Relaxed point defects in ZnGeSb2 (I-42d)

Each is one defect in a periodic cell, named by the atoms that it adds and removes. Nearby atoms may have rearranged, and its site needn't be the most stable one. Unless it was free, the lattice is the bulk crystal's, which may come from another functional.

One interstitial Cu atom (CuGe12Sb24Zn12, charge -1), relaxed in r2SCAN:
49
Lattice="3.0594 -9.1782 -6.081 3.0594 9.1782 -6.081 9.1782 -3.0594 6.081" pbc="T T T"
Zn 6.122 -3.021 -9.154
Sb 4.644 -4.564 -7.608
Sb 7.639 -1.54 -7.604
Sb 4.562 1.591 -7.617
Ge 6.133 -6.135 -6.081
Zn 9.144 -3.086 -6.093
Ge 6.076 0.014 -6.133
Zn 3.02 2.993 -6.002
Sb 7.622 1.605 -4.657
Sb 4.543 -7.656 -4.576
Sb 13.783 -4.567 -4.589
Sb 4.576 -1.571 -4.583
Sb 10.674 -1.53 -4.626
Sb 4.543 4.604 -4.585
Sb 7.669 -4.609 -4.533
Zn 9.143 0.052 -3.246
Ge 6.125 -9.179 -3.069
Zn 3.031 -6.102 -3.095
Ge 12.242 -3.028 -3.09
Ge 6.084 3.069 -3.075
Ge 6.179 -3.014 -3.037
Ge 12.122 2.961 -3.012
Zn 9.123 -6.088 -2.937
Zn 3.204 -0.182 -2.865
Sb 4.595 -4.608 -1.61
Sb 10.757 -4.608 -1.555
Sb 7.611 4.69 -1.614
Sb 10.684 -10.762 -1.545
Sb 7.616 -7.632 -1.475
Sb 1.483 -1.585 -1.531
Sb 7.773 -1.362 -1.524
Sb 4.636 1.502 -1.478
Sb 10.494 1.308 -1.399
Ge 3.066 -3.091 -0.053
Ge 9.106 3.131 -0.051
Ge 9.202 -9.183 -0.029
Zn 12.251 -6.141 -0.041
Zn 6.128 -6.005 -0.014
Ge 9.26 -3.015 -0.028
Zn 6.209 0.062 0.032
Cu 9.225 -0.144 0.445
Sb 4.61 -1.495 1.44
Sb 10.718 -7.619 1.498
Sb 7.694 -4.543 1.501
Sb 7.629 1.633 1.587
Sb 10.891 -1.692 1.682
Zn 6.108 -3.029 2.925
Ge 9.232 -0.038 3.063
Zn 9.185 -3.066 6.044
